Relaxed point defects in Hg3AsSe4Br (P63mc)

Each is one defect in a periodic cell, named by the atoms that it adds and removes. Nearby atoms may have rearranged, and its site needn't be the most stable one. Unless it was free, the lattice is the bulk crystal's, which may come from another functional.

One Se vacancy (As6Br6Hg18Se23, charge +2), relaxed in r2SCAN:
53
Lattice="0 0 9.8417 11.6892 6.7488 0 0 13.4976 0" pbc="T T T"
As 3.948 6.781 0.134
As 7.729 13.526 0.129
As 11.681 20.181 0.127
Br 11.683 11.245 0.915
Se 7.8 4.505 1.322
Se 3.906 11.25 1.326
Br 3.81 2.321 2.073
Br 0.03 8.881 2.081
Br 7.918 9.06 2.079
Se 0.003 1.993 3.569
Se 2.173 5.747 3.572
Se 9.526 12.495 3.568
Se 5.667 5.718 3.732
Se 3.891 8.79 3.733
Se 1.777 12.469 3.739
Se 6.028 12.473 3.731
Se 7.795 15.543 3.731
Se 9.924 19.225 3.729
Hg 2.12 3.272 4.473
Hg 0.004 6.941 4.473
Hg 9.554 10.011 4.466
Hg 7.773 6.769 4.93
Hg 5.856 10.088 4.928
Hg 3.923 13.523 4.933
Hg 9.782 16.875 4.924
As 0.007 0.032 4.991
As 3.876 6.731 4.992
Hg 1.915 10.122 4.958
As 7.83 13.482 4.987
Hg 5.833 16.835 4.951
Se 3.809 2.292 6.189
Se 7.866 9.037 6.184
Se 11.681 15.643 6.189
Br 3.898 11.245 7.035
Br 7.793 17.995 7.032
Se 3.958 4.792 8.596
Se 9.962 7.676 8.582
Se 2.23 7.785 8.599
Se 5.676 7.78 8.604
Se 0.005 11.428 8.609
Se 7.735 11.542 8.582
Se 1.716 14.42 8.588
Se 5.999 14.537 8.611
Se 9.449 14.521 8.589
Hg 2.259 3.191 9.708
Hg 7.776 6.626 9.699
Hg 9.425 9.942 9.709
Hg 5.722 10.183 9.684
Hg 3.901 13.372 9.706
Hg 11.683 13.866 9.718
Hg 5.942 16.92 9.746
Hg 9.625 16.949 9.682
Hg 2.035 10.186 9.752

One Se vacancy (As6Br6Hg18Se23), relaxed in r2SCAN:
53
Lattice="0 0 9.8417 11.6892 6.7488 0 0 13.4976 0" pbc="T T T"
Hg 7.8 6.782 0.08
Hg 1.921 10.102 0.113
Hg 5.883 10.102 0.093
Hg 3.902 13.527 0.137
Hg 5.814 16.851 0.124
Hg 9.776 16.858 0.133
As 3.882 6.741 0.239
As 11.683 6.752 0.245
As 7.79 13.493 0.244
Se 7.787 4.513 1.342
Se 3.905 11.229 1.344
Br 7.736 8.961 2.163
Br 0.008 9.098 2.178
Br 4.001 15.692 2.187
Se 0.018 2.067 3.499
Se 2.116 5.717 3.548
Se 9.594 12.474 3.493
Se 5.647 5.702 3.734
Se 9.918 5.758 3.715
Se 3.867 8.784 3.737
Se 1.778 12.489 3.725
Se 6.05 12.456 3.714
Se 7.813 15.538 3.721
Hg 2.038 3.321 4.721
Hg -0.001 6.854 4.709
Hg 9.647 10.068 4.661
As 0.009 0.104 4.935
Hg 7.765 6.776 4.939
Hg 5.858 10.083 4.938
As 7.891 13.449 4.932
Hg 3.931 13.527 4.93
Hg 9.784 16.885 4.931
As 3.826 6.704 4.967
Hg 1.919 10.137 4.994
Hg 5.841 16.833 4.986
Se 3.842 2.265 6.25
Se 7.856 9.033 6.221
Se 11.676 15.686 6.247
Br 11.661 11.236 6.757
Br 7.786 4.495 7.005
Br 3.887 11.245 7.008
Se 5.609 7.735 8.7
Se 0.001 11.498 8.714
Se 6.057 14.497 8.713
Se 1.74 1.096 8.819
Se 3.796 4.674 8.82
Se 2.058 7.698 8.805
Se 9.957 7.841 8.783
Se 7.869 11.452 8.785
Se 9.601 14.457 8.808
Hg 1.425 3.659 9.63
Hg 10.22 10.405 9.64
Hg 11.668 12.917 9.625

One Se vacancy (As6Br6Hg18Se23, charge -2), relaxed in r2SCAN:
53
Lattice="0 0 9.8417 11.6892 6.7488 0 0 13.4976 0" pbc="T T T"
As 3.947 6.785 0.015
Hg 9.845 16.839 0.142
As 11.65 6.773 0.223
As 7.794 13.464 0.223
Hg 3.914 13.606 0.156
Hg 10.195 10.371 1.281
Se 3.881 11.258 1.298
Se 7.798 17.976 1.296
Br 0.06 9.126 2.164
Br 4.055 15.726 2.184
Br 7.395 8.763 2.282
Se 2.123 5.721 3.579
Se 11.652 8.732 3.602
Se 9.494 12.469 3.595
Se 5.635 5.688 3.745
Se 3.856 8.778 3.737
Se 1.76 12.449 3.739
Se 6.016 12.484 3.735
Se 7.763 15.542 3.745
Se 9.926 19.209 3.739
Hg 1.992 3.299 4.7
Hg 11.646 13.576 4.685
Hg 7.779 6.835 4.843
Hg 5.912 10.067 4.849
Hg 9.668 10.08 4.797
Hg 1.88 10.074 4.947
Hg 5.768 3.333 4.968
As 3.834 6.71 4.987
As 0.015 13.486 5.029
Hg 3.885 13.508 4.952
As 7.795 13.507 5.027
Hg 9.74 16.854 4.956
Se 11.646 15.667 6.242
Se 3.8 2.245 6.254
Se 7.825 9.015 6.261
Br 11.626 11.215 6.71
Br 3.865 11.283 6.975
Br 7.806 17.945 6.983
Se 3.945 4.754 8.575
Se 2.2 7.801 8.56
Se 5.746 7.817 8.619
Se 0.008 11.52 8.663
Se 6.073 14.495 8.668
Se 1.74 1.19 8.884
Se 9.972 7.952 8.895
Se 7.982 11.416 8.904
Se 9.668 14.426 8.851
Hg 1.365 3.756 9.592
Hg 0.031 6.101 9.574
Hg 5.872 3.431 9.73
Hg 2.012 10.128 9.72
Hg 7.883 6.724 9.81
Hg 5.875 10.214 9.813

One Se vacancy (As6Br6Hg18Se23, charge -1, atomic moments summing to 0.7 μB), relaxed in r2SCAN:
53
Lattice="0 0 9.8417 11.6892 6.7488 0 0 13.4976 0" pbc="T T T"
Hg 7.847 6.72 0.007
Hg 5.852 10.18 0.01
As 3.915 6.766 0.121
Hg 9.834 16.834 0.146
As 11.666 6.744 0.247
As 7.775 13.489 0.245
Hg 3.906 13.595 0.156
Hg 10.084 10.322 0.721
Se 3.875 11.258 1.311
Se 7.796 17.97 1.31
Br 0.052 9.105 2.167
Br 4.028 15.73 2.181
Br 7.625 8.896 2.275
Se 2.117 5.718 3.537
Se 11.675 8.805 3.516
Se 9.567 12.453 3.514
Se 5.644 5.701 3.727
Se 9.913 5.741 3.72
Se 3.869 8.782 3.726
Se 1.763 12.484 3.727
Se 6.033 12.461 3.72
Se 7.796 15.528 3.731
Hg 2.004 3.327 4.723
Hg 11.677 13.571 4.711
Hg 9.677 10.085 4.774
Hg 7.762 6.812 4.898
Hg 5.885 10.067 4.903
Hg 3.911 13.518 4.946
Hg 9.764 16.873 4.946
As 3.823 6.703 4.962
As 11.687 6.832 4.953
Hg 1.897 10.111 4.956
As 7.866 13.45 4.954
Hg 5.809 16.829 4.967
Se 3.817 2.265 6.243
Se 11.667 15.671 6.235
Se 7.843 9.026 6.254
Br 11.651 11.228 6.769
Br 3.867 11.276 6.989
Br 7.798 17.957 6.991
Se 3.868 4.727 8.682
Se 2.139 7.745 8.665
Se 5.694 7.785 8.673
Se 0.004 11.512 8.673
Se 6.066 14.497 8.678
Se 1.724 1.176 8.881
Se 9.964 7.898 8.877
Se 7.926 11.433 8.882
Se 9.654 14.412 8.857
Hg 1.382 3.726 9.696
Hg 0.014 6.119 9.683
Hg 5.842 3.413 9.798
Hg 1.985 10.111 9.782

One Se vacancy (As6Br6Hg18Se23, charge +1, atomic moments summing to 0.6 μB), relaxed in r2SCAN:
53
Lattice="0 0 9.8417 11.6892 6.7488 0 0 13.4976 0" pbc="T T T"
As 3.921 6.763 0.096
As 7.696 13.512 0.091
As 11.654 20.159 0.09
Br 0.033 4.521 0.991
Se 7.79 4.5 1.321
Se 3.896 11.241 1.324
Br 3.83 2.306 2.095
Br 0.023 8.912 2.099
Br 7.877 9.041 2.092
Se 0.01 1.999 3.568
Se 2.187 5.756 3.579
Se 9.535 12.496 3.565
Se 5.676 5.72 3.734
Se 3.901 8.793 3.738
Se 1.783 12.473 3.732
Se 6.037 12.477 3.711
Se 7.804 15.544 3.728
Se 9.934 19.226 3.711
Hg 9.55 10.006 4.445
Hg 2.134 3.276 4.471
Hg 0.013 6.953 4.469
Hg 7.786 6.777 4.917
Hg 5.868 10.096 4.922
Hg 3.934 13.53 4.916
Hg 5.842 16.835 4.948
Hg 9.791 16.881 4.917
As 0.012 0.033 4.985
As 3.891 6.736 5.003
Hg 1.922 10.128 4.954
As 7.834 13.48 4.981
Se 3.821 2.289 6.193
Se 7.872 9.039 6.185
Se 11.687 15.654 6.194
Br 3.907 11.259 7.019
Br 7.809 17.996 7.017
Se 7.699 11.544 8.546
Se 3.94 4.782 8.554
Se 9.95 7.649 8.55
Se 2.215 7.773 8.558
Se 5.674 7.775 8.61
Se 1.704 14.419 8.591
Se 5.976 14.54 8.582
Se 9.439 14.511 8.589
Se 11.685 18.155 8.576
Hg 2.24 3.201 9.744
Hg 5.943 3.433 9.698
Hg 7.781 6.637 9.715
Hg 9.472 9.973 9.696
Hg 2.042 10.182 9.704
Hg 5.733 10.173 9.702
Hg 3.892 13.366 9.699
Hg 11.681 13.846 9.746
Hg 9.62 16.941 9.679
